Trigonal SrLaAg2Ge2 from first principles

The starting structure is a guess, made by putting other elements into another crystal's structure, and relaxing or resizing it with learned potentials.

The DFT code relaxed the cell in r2SCAN, with the DFT code's soft PAW datasets, plane waves to 500 eV, Gaussian smearing of 0.1 eV. A copy was also relaxed with the hybrid HSE06.

Computing times, on virtual CPUs of a shared AMD EPYC server
Method | k-points | One run
r2SCAN | 10×10×5 | 62 s on 1 CPU
r2SCAN+SOC | 10×10×5 | 66 s on 2 CPUs
HISS+SOC | 8×8×4 | 2.5 min on 16 CPUs
HSE06 | 8×8×4 | 66 s on 6 CPUs
One run is the wall time to compute the 6-atom cell from scratch, at fixed geometry with those k-points, plus any analysis of its bands, orbitals and charges, which differs between methods.

The plasma energy is the unscreened one, from the bands' slopes on the Fermi surface, which was sampled on a fine grid of its own, and not on the k-mesh. It is not the plasmon's energy, which is shifted by transitions between bands. Among metals that have been measured, Drude fits to optical data mostly come within 10% of such values for simple and noble metals. They are up to about 40% lower for transition metals and their compounds, and lower still for strongly correlated ones. The mean over directions is a root mean square, and can be far from the value in any one direction: here the values in the basal plane and along c differ by a factor of up to 2.8. The product ρλ of resistivity and mean free path follows from the Fermi surface alone, which was sampled on a fine grid of its own, and not on the k-mesh. It assumes one mean free path λ for all electrons, and gives neither ρ nor λ by itself. The smaller it is, the less resistivity a thin film's or wire's surfaces add. As a guide to real films it is rough: among metals that have been measured, fits to resistivity against thickness match it for some, and are larger for most, at times tenfold. The mean over directions is a harmonic one, and can be far from the value in any one direction: here the values in the basal plane and along c differ by a factor of up to 8.0. HSE06 tends to make a metal's bands too wide and its moments too large, so a GGA is often nearer to measurement.

The crystal is trigonal, P-3m1 (No. 164), with a = 4.498 Å, c = 8.556 Å. Its sites are Ge 2d (2/3, 1/3, 0.269); Sr 1a (0, 0, 0); Ag 2d (1/3, 2/3, 0.251); La 1b (0, 0, 1/2).

At 0 K, HSE06 finds no imaginary vibration at the zone centre.

Property | r2SCAN | HSE06
Formation energy (eV/atom) | −0.606 | −0.577
Volume per atom (Å³) | 24.99 | 24.87
Drude plasma energy (mean over directions), in eV | 2.98 | n/a
Resistivity times mean free path, ρλ (mean over directions), in 10⁻¹⁶ Ω m² | 25.8 | n/a

It has no band gap in r2SCAN. It has none in HISS+SOC or HSE06 either.